Relaxed surfaces of NiZn8Cu6 (P-3m1)

Miller indices refer to the conventional cell with roughly a = 4.1 Å, c = 12.7 Å. A slab's termination, or an adsorbate's site, needn't be the most stable one. Unless it was free, the lattice is the bulk crystal's, which may come from another functional.

A (11-20) slab with H added as an adsorbate (Cu30HNi5Zn40), relaxed in r2SCAN with the first 45 atoms held:
76
Lattice="7.1401 0 0 0 12.6438 0 0 0 22.3847" pbc="T T F"
Zn 2.336 5.884 5.616
Zn 4.804 6.759 5.616
Zn 4.721 4.166 5.709
Zn 2.419 8.478 5.709
Zn 2.308 0.862 5.813
Zn 7.115 2.468 5.768
Zn 0.025 10.176 5.768
Zn 4.832 11.781 5.813
Cu 4.747 1.645 5.925
Cu 2.326 3.398 5.873
Cu 7.122 5.036 5.869
Cu 0.018 7.608 5.869
Cu 4.815 9.246 5.873
Cu 2.393 10.999 5.925
Ni 0 0 6.074
Ni 3.57 0 7.829
Cu 3.501 5.06 7.827
Zn 5.897 5.903 7.844
Zn 1.243 6.741 7.844
Cu 3.639 7.584 7.827
Cu 1.143 1.635 7.944
Zn 3.508 2.507 7.874
Cu 5.871 3.401 7.866
Zn 1.13 4.149 7.91
Zn 6.01 8.495 7.91
Cu 1.269 9.243 7.866
Zn 3.632 10.137 7.874
Cu 5.997 11.008 7.944
Zn 5.905 0.858 7.965
Zn 1.235 11.786 7.965
Ni 0 0 9.942
Zn 2.391 0.749 9.942
Cu 4.675 1.727 9.942
Zn 7.051 2.521 9.942
Cu 2.318 3.279 9.942
Zn 4.672 4.225 9.942
Cu 7.066 5.064 9.942
Zn 2.361 5.805 9.942
Zn 4.779 6.839 9.942
Cu 0.074 7.58 9.942
Zn 2.468 8.419 9.942
Cu 4.822 9.365 9.942
Zn 0.089 10.123 9.942
Cu 2.465 10.916 9.942
Zn 4.749 11.895 9.942
Zn 5.883 0.819 11.929
Zn 1.1 4.137 11.939
Zn 1.224 11.774 11.914
Cu 1.098 1.634 11.962
Zn 3.468 2.489 12.043
Cu 5.866 3.346 12.039
Zn 6.002 8.455 11.985
Cu 1.252 9.221 12.026
Zn 3.621 10.107 12.027
Cu 5.991 10.974 11.951
Cu 3.454 5.019 12.08
Zn 5.871 5.842 12.085
Zn 1.217 6.715 12.058
Cu 3.639 7.548 12.093
Ni 3.561 12.62 12.059
Ni 0.001 12.609 13.818
Cu 4.723 1.613 13.97
Cu 2.279 3.439 14.049
Cu 0.048 7.607 14.046
Cu 4.826 9.21 14.024
Cu 2.375 11.019 13.961
Zn 2.294 0.864 14.065
Cu 7.137 5.034 14.088
Zn 0.02 10.156 14.139
Zn 4.826 11.749 14.075
Zn 7.064 2.403 14.177
Zn 4.698 4.144 14.181
Zn 2.416 8.532 14.211
Zn 2.4 5.975 14.257
Zn 4.877 6.734 14.359
H 0.872 3.829 14.943

A (11-20) slab with S added as an adsorbate (Cu30Ni5SZn40), relaxed in r2SCAN with the first 45 atoms held:
76
Lattice="7.1401 0 0 0 12.6438 0 0 0 22.3847" pbc="T T F"
Zn 2.336 5.884 5.616
Zn 4.804 6.759 5.616
Zn 4.721 4.166 5.709
Zn 2.419 8.478 5.709
Zn 2.308 0.862 5.813
Zn 7.115 2.468 5.768
Zn 0.025 10.176 5.768
Zn 4.832 11.781 5.813
Cu 4.747 1.645 5.925
Cu 2.326 3.398 5.873
Cu 7.122 5.036 5.869
Cu 0.018 7.608 5.869
Cu 4.815 9.246 5.873
Cu 2.393 10.999 5.925
Ni 0 0 6.074
Ni 3.57 0 7.829
Cu 3.501 5.06 7.827
Zn 5.897 5.903 7.844
Zn 1.243 6.741 7.844
Cu 3.639 7.584 7.827
Cu 1.143 1.635 7.944
Zn 3.508 2.507 7.874
Cu 5.871 3.401 7.866
Zn 1.13 4.149 7.91
Zn 6.01 8.495 7.91
Cu 1.269 9.243 7.866
Zn 3.632 10.137 7.874
Cu 5.997 11.008 7.944
Zn 5.905 0.858 7.965
Zn 1.235 11.786 7.965
Ni 0 0 9.942
Zn 2.391 0.749 9.942
Cu 4.675 1.727 9.942
Zn 7.051 2.521 9.942
Cu 2.318 3.279 9.942
Zn 4.672 4.225 9.942
Cu 7.066 5.064 9.942
Zn 2.361 5.805 9.942
Zn 4.779 6.839 9.942
Cu 0.074 7.58 9.942
Zn 2.468 8.419 9.942
Cu 4.822 9.365 9.942
Zn 0.089 10.123 9.942
Cu 2.465 10.916 9.942
Zn 4.749 11.895 9.942
Zn 5.919 0.889 11.913
Cu 6.034 11.036 11.947
Ni 3.571 0.038 12.021
Cu 1.173 1.643 12.007
Zn 3.518 2.523 11.984
Cu 5.857 3.446 12.02
Zn 1.136 4.165 12.007
Cu 3.687 7.604 12.047
Zn 6.031 8.536 11.972
Zn 3.639 10.171 12.007
Zn 1.258 11.801 12.003
Cu 3.514 5.072 12.071
Zn 5.919 5.952 12.054
Zn 1.283 6.756 12.087
Cu 1.283 9.269 12.079
Ni 7.022 0.141 13.922
Cu 4.727 1.66 13.949
Cu 2.353 3.289 14.013
Cu 7.092 5.108 14.045
Cu 7.124 7.642 14.029
Cu 4.787 9.238 14.017
Zn 4.801 11.789 14.038
Zn 2.371 0.773 14.132
Zn 7.067 2.59 14.124
Cu 2.536 10.77 14.09
Zn 4.714 4.167 14.227
Zn 2.443 8.289 14.192
Zn 7.119 10.163 14.179
Zn 2.36 5.743 14.332
Zn 4.795 6.745 14.316
S 1.107 11.854 15.492

A (11-20) slab with S added as an adsorbate (Cu30Ni5SZn40), relaxed in r2SCAN with the first 45 atoms held:
76
Lattice="7.1401 0 0 0 12.6438 0 0 0 22.3847" pbc="T T F"
Zn 2.336 5.884 5.616
Zn 4.804 6.759 5.616
Zn 4.721 4.166 5.709
Zn 2.419 8.478 5.709
Zn 2.308 0.862 5.813
Zn 7.115 2.468 5.768
Zn 0.025 10.176 5.768
Zn 4.832 11.781 5.813
Cu 4.747 1.645 5.925
Cu 2.326 3.398 5.873
Cu 7.122 5.036 5.869
Cu 0.018 7.608 5.869
Cu 4.815 9.246 5.873
Cu 2.393 10.999 5.925
Ni 0 0 6.074
Ni 3.57 0 7.829
Cu 3.501 5.06 7.827
Zn 5.897 5.903 7.844
Zn 1.243 6.741 7.844
Cu 3.639 7.584 7.827
Cu 1.143 1.635 7.944
Zn 3.508 2.507 7.874
Cu 5.871 3.401 7.866
Zn 1.13 4.149 7.91
Zn 6.01 8.495 7.91
Cu 1.269 9.243 7.866
Zn 3.632 10.137 7.874
Cu 5.997 11.008 7.944
Zn 5.905 0.858 7.965
Zn 1.235 11.786 7.965
Ni 0 0 9.942
Zn 2.391 0.749 9.942
Cu 4.675 1.727 9.942
Zn 7.051 2.521 9.942
Cu 2.318 3.279 9.942
Zn 4.672 4.225 9.942
Cu 7.066 5.064 9.942
Zn 2.361 5.805 9.942
Zn 4.779 6.839 9.942
Cu 0.074 7.58 9.942
Zn 2.468 8.419 9.942
Cu 4.822 9.365 9.942
Zn 0.089 10.123 9.942
Cu 2.465 10.916 9.942
Zn 4.749 11.895 9.942
Zn 5.882 0.864 11.922
Cu 5.999 11.003 11.918
Zn 1.23 11.75 11.896
Cu 1.168 1.577 11.952
Cu 5.817 3.413 12.036
Zn 1.119 4.105 11.991
Zn 5.876 5.903 12.028
Zn 1.201 6.721 12.02
Zn 5.988 8.485 11.977
Cu 1.258 9.223 12.024
Zn 3.629 10.11 12.043
Zn 3.498 2.483 12.075
Cu 3.609 7.554 12.106
Ni 3.539 12.631 12.103
Cu 3.483 5.023 12.158
Ni 0.005 12.615 13.781
Cu 7.068 5.02 14.021
Cu 7.136 7.59 14.027
Cu 4.816 9.112 14.042
Cu 2.352 11.058 13.958
Cu 4.862 1.421 14.06
Zn 7.107 2.449 14.069
Cu 2.176 3.603 14.141
Zn 0.003 10.144 14.141
Zn 4.858 11.61 14.068
Zn 2.276 0.899 14.175
Zn 2.365 8.582 14.223
Zn 4.74 4.069 14.282
Zn 2.229 6.062 14.297
Zn 4.809 6.642 14.306
S 3.502 2.439 15.578

A (11-20) slab with S added as an adsorbate (Cu30Ni5SZn40), relaxed in r2SCAN with the first 45 atoms held:
76
Lattice="7.1401 0 0 0 12.6438 0 0 0 22.3847" pbc="T T F"
Zn 2.336 5.884 5.616
Zn 4.804 6.759 5.616
Zn 4.721 4.166 5.709
Zn 2.419 8.478 5.709
Zn 2.308 0.862 5.813
Zn 7.115 2.468 5.768
Zn 0.025 10.176 5.768
Zn 4.832 11.781 5.813
Cu 4.747 1.645 5.925
Cu 2.326 3.398 5.873
Cu 7.122 5.036 5.869
Cu 0.018 7.608 5.869
Cu 4.815 9.246 5.873
Cu 2.393 10.999 5.925
Ni 0 0 6.074
Ni 3.57 0 7.829
Cu 3.501 5.06 7.827
Zn 5.897 5.903 7.844
Zn 1.243 6.741 7.844
Cu 3.639 7.584 7.827
Cu 1.143 1.635 7.944
Zn 3.508 2.507 7.874
Cu 5.871 3.401 7.866
Zn 1.13 4.149 7.91
Zn 6.01 8.495 7.91
Cu 1.269 9.243 7.866
Zn 3.632 10.137 7.874
Cu 5.997 11.008 7.944
Zn 5.905 0.858 7.965
Zn 1.235 11.786 7.965
Ni 0 0 9.942
Zn 2.391 0.749 9.942
Cu 4.675 1.727 9.942
Zn 7.051 2.521 9.942
Cu 2.318 3.279 9.942
Zn 4.672 4.225 9.942
Cu 7.066 5.064 9.942
Zn 2.361 5.805 9.942
Zn 4.779 6.839 9.942
Cu 0.074 7.58 9.942
Zn 2.468 8.419 9.942
Cu 4.822 9.365 9.942
Zn 0.089 10.123 9.942
Cu 2.465 10.916 9.942
Zn 4.749 11.895 9.942
Zn 5.876 0.822 11.926
Cu 1.114 1.495 11.987
Zn 3.414 2.439 12.022
Cu 5.781 3.355 12.011
Cu 3.452 4.974 12.018
Zn 5.802 5.868 12.011
Cu 3.56 7.49 12.045
Zn 5.939 8.475 11.96
Zn 3.615 10.047 11.96
Cu 5.956 11.014 11.961
Zn 1.207 11.654 12.021
Ni 3.53 12.566 12.02
Zn 1.091 3.993 12.124
Zn 1.17 6.576 12.117
Cu 1.242 9.085 12.084
Cu 4.597 1.476 13.931
Ni 6.993 12.594 13.93
Cu 6.897 5.077 14.029
Cu 6.957 7.561 14.007
Cu 4.652 9.046 14.031
Cu 2.399 10.489 13.992
Zn 2.404 0.335 14.106
Zn 6.807 2.594 14.125
Zn 7.017 10.081 14.087
Zn 4.716 11.583 14.082
Cu 2.226 2.89 14.206
Zn 4.529 3.992 14.21
Zn 2.315 8.039 14.237
Zn 2.248 5.442 14.308
Zn 4.652 6.56 14.3
S 0.848 1.222 15.509
